Relaxed structures from a DFT study of these cases:
- TiCl4 adsorbed on a full inhibitor layer of acetic acid (bound by AcOH → C2H3O2* + ½ H2; 5.6 per nm²) on bare TiN(100)
- the reaction [C2H3O2]* + TiCl4 → Cl* + [C2H3O2]TiCl3* at a full inhibitor layer of acetic acid (bound by AcOH → C2H3O2* + ½ H2; 5.6 per nm²) on bare TiN(100)
- TiCl4 adsorbed on a full inhibitor layer of acetic acid (bound by AcOH → C2H3O2* + ½ H2; 5.6 per nm²), less one molecule per cell, on bare TiN(100)
- the reaction TiCl4 → TiCl3* + Cl* at a full inhibitor layer of acetic acid (bound by AcOH → C2H3O2* + ½ H2; 5.6 per nm²), less one molecule per cell, on bare TiN(100)

They can include metastable forms and reference structures, such as a clean host or a free molecule. Learned potentials proposed many of the starting structures, and made any amorphous part.

A slab (C18Cl4H27N80O18Ti81), relaxed in r2SCAN+rVV10 with the first 80 atoms held:
228
Lattice="13.3585 0 0 0 13.3585 0 0 0 25" pbc="T T F"
N 0 0 6
N 6.679 0 6
Ti 4.676 0.668 6
Ti 11.355 0.668 6
N 2.672 1.336 6
N 9.351 1.336 6
Ti 0.668 2.004 6
Ti 7.347 2.004 6
N 5.343 2.672 6
N 12.023 2.672 6
Ti 3.34 3.34 6
Ti 10.019 3.34 6
N 1.336 4.008 6
N 8.015 4.008 6
Ti 6.011 4.676 6
Ti 12.691 4.676 6
N 4.008 5.343 6
N 10.687 5.343 6
Ti 2.004 6.011 6
Ti 8.683 6.011 6
N 0 6.679 6
N 6.679 6.679 6
Ti 4.676 7.347 6
Ti 11.355 7.347 6
N 2.672 8.015 6
N 9.351 8.015 6
Ti 0.668 8.683 6
Ti 7.347 8.683 6
N 5.343 9.351 6
N 12.023 9.351 6
Ti 3.34 10.019 6
Ti 10.019 10.019 6
N 1.336 10.687 6
N 8.015 10.687 6
Ti 6.011 11.355 6
Ti 12.691 11.355 6
N 4.008 12.023 6
N 10.687 12.023 6
Ti 2.004 12.691 6
Ti 8.683 12.691 6
Ti 0 0 8.112
Ti 6.679 0 8.112
N 4.676 0.668 8.112
N 11.355 0.668 8.112
Ti 2.672 1.336 8.112
Ti 9.351 1.336 8.112
N 0.668 2.004 8.112
N 7.347 2.004 8.112
Ti 5.343 2.672 8.112
Ti 12.023 2.672 8.112
N 3.34 3.34 8.112
N 10.019 3.34 8.112
Ti 1.336 4.008 8.112
Ti 8.015 4.008 8.112
N 6.011 4.676 8.112
N 12.691 4.676 8.112
Ti 4.008 5.343 8.112
Ti 10.687 5.343 8.112
N 2.004 6.011 8.112
N 8.683 6.011 8.112
Ti 0 6.679 8.112
Ti 6.679 6.679 8.112
N 4.676 7.347 8.112
N 11.355 7.347 8.112
Ti 2.672 8.015 8.112
Ti 9.351 8.015 8.112
N 0.668 8.683 8.112
N 7.347 8.683 8.112
Ti 5.343 9.351 8.112
Ti 12.023 9.351 8.112
N 3.34 10.019 8.112
N 10.019 10.019 8.112
Ti 1.336 10.687 8.112
Ti 8.015 10.687 8.112
N 6.011 11.355 8.112
N 12.691 11.355 8.112
Ti 4.008 12.023 8.112
Ti 10.687 12.023 8.112
N 2.004 12.691 8.112
N 8.683 12.691 8.112
N 0 0.003 10.249
Ti 4.675 0.675 10.218
Ti 0.668 2.012 10.224
Ti 7.363 1.994 10.224
N 5.351 2.672 10.248
Ti 10.026 3.334 10.241
Ti 3.345 3.35 10.217
Ti 6.017 4.675 10.209
Ti 1.999 6.018 10.225
Ti 8.688 5.998 10.226
Ti 11.362 7.342 10.231
Ti 4.663 7.359 10.22
Ti 0.665 8.697 10.24
Ti 7.347 8.672 10.221
Ti 3.335 10.027 10.235
Ti 10.012 10.008 10.233
Ti 6.006 11.351 10.215
Ti 12.693 11.353 10.215
N 10.684 12.018 10.248
Ti 2.008 12.702 10.235
Ti 8.678 12.679 10.225
N 6.678 13.356 10.247
Ti 11.355 0.666 10.263
N 2.674 1.345 10.252
N 9.358 1.327 10.253
N 12.024 2.669 10.259
N 1.336 4.013 10.257
N 8.021 3.998 10.255
Ti 12.689 4.673 10.25
N 10.691 5.339 10.265
N 4.009 5.351 10.251
N 0.002 6.683 10.265
N 6.677 6.677 10.25
N 2.664 8.024 10.261
N 9.352 8.004 10.258
N 5.34 9.352 10.252
N 12.019 9.35 10.259
N 1.338 10.696 10.261
N 8.011 10.678 10.253
N 4.006 12.028 10.257
N 6.013 4.675 12.236
N 6.006 11.353 12.239
N 12.686 11.361 12.244
N 4.669 0.706 12.278
Ti 9.359 1.3 12.34
N 0.673 1.999 12.274
N 7.358 1.971 12.281
N 10.018 3.332 12.35
N 3.381 3.364 12.272
N 2.019 5.999 12.286
N 8.654 5.982 12.286
N 4.657 7.378 12.282
N 11.377 7.359 12.297
N 7.353 8.642 12.281
N 0.653 8.726 12.313
N 9.985 10.003 12.314
Ti 10.681 12.006 12.324
N 2.024 12.729 12.316
N 8.668 12.653 12.314
Ti 6.683 13.349 12.349
Ti 13.354 13.354 12.324
N 11.361 0.643 12.374
Ti 2.674 1.368 12.363
Ti 5.362 2.677 12.357
Ti 12.032 2.66 12.353
Ti 1.346 4.019 12.37
Ti 8.02 3.99 12.37
N 12.701 4.68 12.372
Ti 10.693 5.329 12.387
Ti 4.018 5.354 12.354
Ti 0.002 6.688 12.389
Ti 6.672 6.667 12.354
Ti 2.654 8.039 12.382
Ti 9.349 7.989 12.367
Ti 5.33 9.352 12.356
Ti 12.023 9.375 12.361
N 3.337 10.035 12.361
Ti 1.328 10.718 12.369
Ti 8.002 10.668 12.364
Ti 4.013 12.043 12.366
O 6.363 13.246 14.347
O 2.591 1.743 14.383
O 5.68 2.819 14.38
O 1.641 3.776 14.361
O 7.685 3.829 14.367
O 4.32 5.552 14.373
O 10.491 5.642 14.373
O 6.329 6.557 14.373
O 0.326 6.868 14.388
O 9.43 7.618 14.387
O 2.338 7.866 14.394
O 5.646 9.477 14.369
O 11.729 9.713 14.402
O 7.658 10.471 14.375
O 1.218 11.171 14.409
O 4.35 12.261 14.387
O 10.897 11.795 14.5
O 0.011 13.063 14.498
Cl 9.338 0.954 14.828
Cl 12.233 2.438 14.848
C 5.277 6.15 14.946
C 5.334 12.828 14.947
C 2.186 2.801 14.952
C 6.707 3.286 14.958
C 9.915 6.597 14.964
C 1.332 7.362 14.975
C 6.667 9.937 14.953
C 11.031 10.575 14.97
C 0.92 12.24 14.974
Ti 11.528 0.234 15.553
H 9.452 9.49 15.731
H 2.655 13.054 15.704
C 10.208 10.163 16.14
C 1.728 12.681 16.143
C 2.367 2.938 16.432
C 6.793 3.173 16.449
C 5.132 6.436 16.411
C 6.714 9.818 16.449
C 5.276 13.055 16.429
C 9.828 6.514 16.457
C 1.345 7.318 16.473
H 4.587 7.381 16.491
H 4.793 0.665 16.584
H 3.017 3.798 16.61
H 9.738 11.01 16.628
H 1.243 0.109 16.708
H 7.411 2.299 16.674
H 7.237 8.888 16.688
H 9.792 5.473 16.769
H 1.801 6.369 16.77
H 8.97 7.072 16.827
H 10.822 9.606 16.845
H 1.961 11.829 16.777
H 6.281 13.11 16.843
H 2.805 2.045 16.869
H 5.809 3.041 16.892
H 1.401 3.151 16.892
H 7.302 4.041 16.866
H 4.545 5.663 16.904
H 6.103 6.551 16.886
H 10.734 6.96 16.874
H 0.331 7.342 16.863
H 1.94 8.135 16.875
H 5.709 9.761 16.859
H 7.274 10.641 16.887
H 4.681 12.292 16.924
Cl 12.335 12.022 17.091
Cl 10.939 1.331 17.481

A slab (C18Cl4H27N80O18Ti81, net moment 1.1 μB), relaxed in r2SCAN+rVV10 with the first 80 atoms held:
228
Lattice="13.3585 0 0 0 13.3585 0 0 0 25" pbc="T T F"
N 0 0 6
N 6.679 0 6
Ti 4.676 0.668 6
Ti 11.355 0.668 6
N 2.672 1.336 6
N 9.351 1.336 6
Ti 0.668 2.004 6
Ti 7.347 2.004 6
N 5.343 2.672 6
N 12.023 2.672 6
Ti 3.34 3.34 6
Ti 10.019 3.34 6
N 1.336 4.008 6
N 8.015 4.008 6
Ti 6.011 4.676 6
Ti 12.691 4.676 6
N 4.008 5.343 6
N 10.687 5.343 6
Ti 2.004 6.011 6
Ti 8.683 6.011 6
N 0 6.679 6
N 6.679 6.679 6
Ti 4.676 7.347 6
Ti 11.355 7.347 6
N 2.672 8.015 6
N 9.351 8.015 6
Ti 0.668 8.683 6
Ti 7.347 8.683 6
N 5.343 9.351 6
N 12.023 9.351 6
Ti 3.34 10.019 6
Ti 10.019 10.019 6
N 1.336 10.687 6
N 8.015 10.687 6
Ti 6.011 11.355 6
Ti 12.691 11.355 6
N 4.008 12.023 6
N 10.687 12.023 6
Ti 2.004 12.691 6
Ti 8.683 12.691 6
Ti 0 0 8.112
Ti 6.679 0 8.112
N 4.676 0.668 8.112
N 11.355 0.668 8.112
Ti 2.672 1.336 8.112
Ti 9.351 1.336 8.112
N 0.668 2.004 8.112
N 7.347 2.004 8.112
Ti 5.343 2.672 8.112
Ti 12.023 2.672 8.112
N 3.34 3.34 8.112
N 10.019 3.34 8.112
Ti 1.336 4.008 8.112
Ti 8.015 4.008 8.112
N 6.011 4.676 8.112
N 12.691 4.676 8.112
Ti 4.008 5.343 8.112
Ti 10.687 5.343 8.112
N 2.004 6.011 8.112
N 8.683 6.011 8.112
Ti 0 6.679 8.112
Ti 6.679 6.679 8.112
N 4.676 7.347 8.112
N 11.355 7.347 8.112
Ti 2.672 8.015 8.112
Ti 9.351 8.015 8.112
N 0.668 8.683 8.112
N 7.347 8.683 8.112
Ti 5.343 9.351 8.112
Ti 12.023 9.351 8.112
N 3.34 10.019 8.112
N 10.019 10.019 8.112
Ti 1.336 10.687 8.112
Ti 8.015 10.687 8.112
N 6.011 11.355 8.112
N 12.691 11.355 8.112
Ti 4.008 12.023 8.112
Ti 10.687 12.023 8.112
N 2.004 12.691 8.112
N 8.683 12.691 8.112
Ti 4.674 0.674 10.216
N 9.356 1.329 10.249
Ti 0.664 2.01 10.228
Ti 7.359 1.998 10.217
N 5.348 2.672 10.246
Ti 3.341 3.349 10.217
Ti 10.026 3.335 10.239
Ti 6.014 4.675 10.207
Ti 1.997 6.015 10.226
Ti 8.688 6.001 10.225
Ti 11.361 7.343 10.232
Ti 4.664 7.357 10.22
Ti 0.663 8.694 10.235
Ti 7.349 8.672 10.221
Ti 3.337 10.023 10.23
Ti 10.015 10.011 10.232
Ti 6.009 11.35 10.212
Ti 12.693 11.356 10.215
Ti 2.007 12.7 10.225
Ti 8.682 12.681 10.224
N 6.679 13.356 10.245
N 0.001 0.003 10.255
Ti 11.356 0.666 10.252
N 2.672 1.344 10.253
N 12.023 2.67 10.266
N 1.333 4.011 10.262
N 8.019 4.001 10.255
Ti 12.688 4.673 10.252
N 4.007 5.35 10.251
N 10.69 5.339 10.267
N 0 6.682 10.266
N 6.677 6.677 10.25
N 2.664 8.021 10.261
N 9.353 8.006 10.259
N 5.341 9.351 10.252
N 12.019 9.352 10.264
N 1.339 10.693 10.259
N 8.014 10.679 10.253
N 4.007 12.026 10.254
N 10.686 12.019 10.255
N 6.009 4.675 12.234
N 6.009 11.352 12.236
N 12.689 11.361 12.241
N 4.668 0.704 12.277
Ti 9.347 1.311 12.343
N 0.665 1.994 12.28
N 7.352 1.976 12.269
N 10.013 3.335 12.346
N 3.378 3.361 12.276
N 2.016 5.995 12.29
N 8.652 5.986 12.289
N 4.657 7.378 12.282
N 11.376 7.363 12.297
N 7.354 8.644 12.28
N 0.652 8.727 12.307
N 9.986 10.007 12.315
Ti 10.687 12.026 12.345
N 2.035 12.721 12.292
N 8.67 12.655 12.309
Ti 6.678 13.348 12.347
N 11.361 0.644 12.355
Ti 2.679 1.366 12.367
Ti 5.361 2.677 12.36
Ti 12.022 2.651 12.372
Ti 1.34 4.016 12.382
Ti 8.016 3.996 12.373
N 12.697 4.679 12.377
Ti 4.015 5.349 12.357
Ti 10.692 5.328 12.391
Ti 0.001 6.689 12.392
Ti 6.669 6.668 12.356
Ti 2.66 8.032 12.381
Ti 9.348 7.987 12.372
Ti 5.335 9.354 12.36
Ti 12.015 9.383 12.375
N 3.341 10.031 12.353
Ti 1.337 10.7 12.379
Ti 8.009 10.669 12.366
Ti 4.014 12.04 12.363
Ti 0.004 13.348 12.364
O 6.351 13.232 14.336
O 2.581 1.718 14.381
O 5.68 2.814 14.373
O 1.615 3.743 14.363
O 7.667 3.853 14.361
O 4.317 5.552 14.368
O 10.5 5.651 14.371
O 6.324 6.56 14.372
O 0.309 6.905 14.388
O 9.446 7.631 14.392
O 2.327 7.888 14.391
O 5.664 9.479 14.37
O 11.739 9.755 14.398
O 7.681 10.464 14.375
O 1.259 11.078 14.377
O 4.343 12.244 14.378
O 0.185 13.043 14.403
O 10.89 11.831 14.521
Cl 9.174 1.044 14.762
Cl 12.146 2.423 14.892
C 5.27 6.154 14.943
C 0.984 12.187 14.92
C 5.331 12.803 14.94
C 2.143 2.758 14.957
C 6.695 3.303 14.955
C 9.948 6.617 14.968
C 1.289 7.455 14.972
C 6.694 9.922 14.954
C 11.048 10.625 14.981
H 9.566 9.469 15.826
H 2.718 12.835 15.799
Ti 11.235 0.382 15.86
C 10.291 10.199 16.192
C 1.728 12.549 16.157
C 2.235 2.85 16.448
C 6.771 3.208 16.447
C 5.117 6.448 16.404
C 6.76 9.774 16.445
C 5.291 13.003 16.426
C 9.922 6.555 16.464
H 4.63 7.425 16.472
C 1.177 7.653 16.452
H 4.769 0.588 16.609
H 0.623 8.584 16.612
H 1.267 0.021 16.678
H 7.41 2.354 16.688
H 2.648 3.822 16.718
H 7.296 8.844 16.656
H 9.784 11.027 16.676
H 9.831 5.519 16.788
H 10.879 6.936 16.829
H 1.832 11.685 16.81
H 6.3 13.093 16.822
H 2.837 2.045 16.861
H 1.222 2.798 16.856
H 5.785 3.059 16.882
H 7.256 4.093 16.856
H 4.478 5.711 16.887
H 6.085 6.512 16.895
H 0.613 6.839 16.903
H 9.125 7.173 16.872
H 2.156 7.757 16.911
H 5.761 9.697 16.868
H 10.958 9.701 16.894
H 7.316 10.593 16.894
H 4.736 12.207 16.918
Cl 12.276 12.253 17.282
Cl 10.401 1.507 17.648
